Relaxed point defects in AgCuMgSiTe4 (I-4)

Each is one defect in a periodic cell, named by the atoms that it adds and removes. Nearby atoms may have rearranged, and its site needn't be the most stable one. Unless it was free, the lattice is the bulk crystal's, which may come from another functional.

One interstitial H atom (Ag6Cu6HMg6Si6Te24, charge +1), loosely relaxed in r2SCAN:
49
Lattice="3.1255 -9.3765 -6.0296 3.1255 9.3765 -6.0296 9.3765 -3.1255 6.0296" pbc="T T T"
Mg 6.249 -3.126 -9.08
Si 9.442 -0.111 -8.929
Mg 6.143 3.268 -8.923
Te 4.57 -4.82 -7.543
Te 7.844 -1.408 -7.466
Te 4.653 1.34 -7.512
Cu 6.473 -5.94 -6.346
Ag 9.393 -3.178 -5.996
Cu 6.249 -0.002 -6.025
Cu 12.496 -0.013 -6.02
Ag 3.134 3.123 -6.048
Ag 9.378 3.124 -5.988
Cu 6.238 6.246 -6.028
H 5.893 -7.126 -5.235
Te 13.85 -4.651 -4.557
Te 4.905 -1.619 -4.557
Te 4.892 4.636 -4.553
Te 7.627 -4.677 -4.48
Te 11.141 -1.613 -4.544
Te 7.604 1.594 -4.547
Te 4.686 -8.046 -4.323
Mg 3.11 -0.012 -3.076
Mg 9.42 -6.289 -2.989
Si 6.249 -3.111 -3.003
Si 12.501 -3.13 -3.025
Mg 9.384 0.005 -3.019
Si 6.274 3.135 -3.038
Si 12.481 3.137 -3.015
Te 10.969 -10.717 -1.501
Te 10.967 -4.464 -1.495
Te 1.549 -1.775 -1.512
Te 7.77 -1.749 -1.486
Te 4.751 1.734 -1.541
Te 10.981 1.77 -1.489
Te 7.782 4.482 -1.493
Te 7.771 -8.016 -1.445
Te 4.757 -4.464 -1.449
Ag 12.451 -6.204 0.041
Cu 9.365 -3.113 -0.018
Ag 6.257 0.003 0.022
Cu 9.377 3.121 -0.017
Te 10.701 -7.759 1.483
Te 8.024 -4.714 1.48
Te 4.477 -1.526 1.478
Te 10.733 -1.519 1.457
Te 8.027 1.52 1.475
Mg 6.258 -3.132 3.005
Si 9.376 -0.019 2.983
Ag 9.324 -3.181 5.921

One interstitial H atom (Ag6Cu6HMg6Si6Te24, charge -1), loosely relaxed in r2SCAN:
49
Lattice="3.1255 -9.3765 -6.0296 3.1255 9.3765 -6.0296 9.3765 -3.1255 6.0296" pbc="T T T"
Ag 6.305 -0.032 -11.899
Si 9.361 0.025 -9.015
Mg 6.154 -3.228 -8.892
Te 4.497 -5.039 -7.689
Te 7.833 -1.351 -7.507
Te 4.638 1.382 -7.503
Cu 6.161 -6.117 -6.123
Ag 3.239 -3.223 -6.122
Ag 9.369 -3.124 -6.026
Cu 6.245 0.018 -6.019
Ag 3.174 3.201 -5.997
Cu 12.41 0.063 -5.889
Te 4.878 -1.606 -4.553
Te 4.944 -7.79 -4.524
Te 13.861 -4.662 -4.472
Te 7.583 -4.64 -4.546
Te 11.082 -1.596 -4.466
Te 7.61 1.624 -4.53
Te 4.917 4.734 -4.513
Mg 3.123 0.016 -3.051
Mg 9.335 -6.261 -3.035
Mg 3.109 -6.228 -3.034
Si 6.249 -3.108 -3.02
Si 12.484 -3.132 -2.985
Si 6.253 3.169 -3.022
Mg 9.341 0.035 -2.941
Te 4.664 1.853 -1.553
Te 4.71 -4.453 -1.487
Te 10.99 -4.548 -1.504
Te 1.536 -1.71 -1.459
Te 10.981 1.816 -1.453
Te 7.791 4.534 -1.511
Te 7.753 -7.991 -1.437
Te 7.753 -1.773 -1.445
Te 10.904 -10.773 -1.213
Cu 9.444 -3.154 -0.057
Ag 6.195 0.108 -0.117
Ag 6.254 -6.182 0.045
Cu 3.161 -3.055 0.021
Cu 9.366 3.187 0.004
Te 10.784 -1.557 1.409
Te 7.937 1.585 1.431
Te 10.728 -7.699 1.51
Te 8.034 -4.665 1.521
Te 4.508 -1.44 1.507
H 7.857 -1.394 1.834
Si 8.795 -0.509 2.647
Si 9.376 -6.197 3.048
Mg 6.318 -2.989 3.059

One interstitial H atom (Ag6Cu6HMg6Si6Te24, atomic moments summing to 0.5 μB), relaxed in r2SCAN:
49
Lattice="3.1255 -9.3765 -6.0296 3.1255 9.3765 -6.0296 9.3765 -3.1255 6.0296" pbc="T T T"
Mg 6.26 -3.11 -9.07
Si 9.455 -0.055 -8.991
Mg 6.155 3.29 -8.919
Te 4.584 -4.826 -7.557
Te 7.854 -1.409 -7.488
Te 4.66 1.335 -7.521
Cu 6.43 -5.986 -6.31
Ag 9.38 -3.184 -6.001
Cu 6.257 -0.019 -6.044
Cu 12.533 -0.004 -5.99
Ag 9.41 3.116 -5.99
Cu 6.252 6.233 -6.024
H 5.856 -7.153 -5.149
Te 13.852 -4.647 -4.563
Te 4.894 -1.608 -4.552
Te 11.145 -1.611 -4.558
Te 7.605 1.594 -4.568
Te 4.885 4.635 -4.557
Te 7.612 -4.688 -4.486
Te 4.523 -7.955 -4.329
Mg 3.106 -0.012 -3.056
Mg 9.409 -6.293 -2.983
Si 6.244 -3.112 -3.008
Si 12.496 -3.129 -3.027
Mg 9.39 0.009 -3.04
Si 6.264 3.122 -3.044
Te 10.952 -10.709 -1.518
Te 10.963 -4.473 -1.498
Te 1.555 -1.776 -1.491
Te 7.78 -1.743 -1.505
Te 4.747 1.73 -1.521
Te 10.977 1.775 -1.495
Te 7.774 4.472 -1.498
Te 7.846 -7.996 -1.417
Te 4.777 -4.468 -1.443
Ag 12.458 -6.213 0.036
Cu 9.363 -3.108 -0.02
Ag 6.244 -0.022 0.036
Ag 12.514 -0.005 -0.039
Cu 9.376 3.124 -0.021
Te 10.742 -7.761 1.516
Te 8.017 -4.688 1.498
Te 4.539 -1.609 1.491
Te 10.74 -1.519 1.459
Te 8.017 1.521 1.462
Si 9.366 -6.227 3.004
Mg 6.264 -3.142 3.011
Si 9.366 -0.015 2.979
Ag 9.307 -3.17 5.892
